Relaxed crystal structures

SrGa2Br6 (R3), relaxed in r2SCAN+rVV10:
{"group": "R3", "cell": {"a": 6.894, "c": 21.972}, "sites": [["Sr", "3a", 0, 0, 0], ["Ga", "3a", 0, 0, 0.2785], ["Ga", "3a", 0, 0, 0.387], ["Br", "9b", 0.0105, 0.3418, 0.0929], ["Br", "9b", 0.0126, 0.6732, 0.9061]]}

BaIn2I6 (R3), relaxed in r2SCAN+rVV10:
{"group": "R3", "cell": {"a": 7.679, "c": 24.453}, "sites": [["Ba", "3a", 0, 0, 0], ["In", "3a", 0, 0, 0.277], ["In", "3a", 0, 0, 0.3892], ["I", "9b", 0.9913, 0.3298, 0.0964], ["I", "9b", 0.9917, 0.6626, 0.9033]]}
